Relaxed surfaces of InNb3O9 (C2/c)

Miller indices refer to the conventional cell with roughly a = 14.9 Å, b = 7.5 Å, c = 10.7 Å, beta = 125.8°. A slab's termination, or an adsorbate's site, needn't be the most stable one. Unless it was free, the lattice is the bulk crystal's, which may come from another functional.

A (10-1) slab (8 In, 24 Nb and 72 O atoms), relaxed in r2SCAN+rVV10 with the first 36 atoms held:
104
Lattice="7.3338 0 0 0 12.0772 0 0 0 34.7356" pbc="T T F"
O 0.995 2.466 14.395
Nb 4.569 3.938 14.35
O 2.672 8.505 14.395
Nb 6.432 9.977 14.35
O 6.256 4.392 15.129
O 4.744 10.431 15.129
O 2.548 0.419 15.458
O 1.119 6.458 15.458
O 3.597 3.314 15.71
O 0.07 9.353 15.71
In 1.833 2.252 16.331
Nb 0.063 5.271 16.331
In 1.833 8.291 16.331
Nb 3.604 11.31 16.331
O 0.07 1.19 16.951
O 3.597 7.229 16.951
O 1.119 4.085 17.203
O 2.548 10.124 17.203
O 4.744 0.112 17.533
O 6.256 6.151 17.533
Nb 6.432 0.566 18.311
O 2.672 2.038 18.266
Nb 4.569 6.605 18.311
O 0.995 8.077 18.266
O 3.667 5.016 18.866
O 0 11.054 18.866
Nb 2.765 3.426 19.422
Nb 0.902 9.465 19.422
O 6.339 1.955 19.467
O 4.662 7.993 19.467
O 1.077 3.881 20.2
O 2.589 9.919 20.2
O 6.215 5.946 20.529
O 4.786 11.985 20.529
O 3.737 2.803 20.781
O 7.264 8.841 20.781
O 6.905 2.43 6.533
O 4.095 8.468 6.533
Nb 0.345 2.117 8.018
Nb 3.322 8.156 8.018
O 2.041 3.155 8.084
O 1.626 9.194 8.084
O 0.519 0.151 8.245
O 3.148 6.189 8.245
Nb 2.742 4.566 9.09
Nb 0.925 10.605 9.09
O 6.662 2.881 9.314
O 4.339 8.919 9.314
O 4.048 4.004 10.152
O 1.29 5 10.196
O 6.953 10.043 10.152
O 2.377 11.039 10.196
O 4.586 1.048 10.453
O 6.415 7.087 10.453
In 5.578 2.791 11.11
In 5.423 8.83 11.11
Nb 0.004 5.826 11.322
Nb 3.663 11.865 11.322
O 7.262 1.676 11.87
O 3.738 7.714 11.87
O 6.225 4.612 12.067
O 4.775 10.651 12.067
O 2.594 0.602 12.616
O 1.073 6.641 12.616
O 4.62 2.667 13.064
O 6.381 8.706 13.064
Nb 0.871 1.076 13.262
Nb 2.796 7.114 13.262
O 3.714 5.554 13.846
O 7.287 11.593 13.846
In 5.537 1.739 21.408
Nb 7.301 4.793 21.398
In 5.464 7.778 21.408
Nb 3.7 10.832 21.398
O 0.069 0.955 22.096
O 3.598 6.993 22.096
O 6.271 3.616 22.342
O 4.73 9.654 22.342
O 1.074 5.787 22.509
O 2.593 11.825 22.509
Nb 0.929 0.091 23.422
O 4.832 1.645 23.385
Nb 2.738 6.13 23.422
O 6.169 7.684 23.385
O 4.044 4.731 23.539
O 6.957 10.769 23.539
Nb 4.928 3.244 24.273
Nb 6.072 9.283 24.273
O 1.101 1.369 24.736
O 2.566 7.407 24.736
O 1.832 4.777 24.911
O 1.835 10.815 24.911
O 6.441 3.868 25.244
O 4.56 9.907 25.244
O 3.929 2.821 25.725
O 7.072 8.859 25.725
Nb 0.643 4.413 26.187
Nb 3.024 10.452 26.187
In 2.381 1.663 26.337
In 1.286 7.701 26.337
O 0.483 6.021 27.107
O 3.184 12.059 27.107
O 1.263 3.063 27.288
O 2.404 9.101 27.288
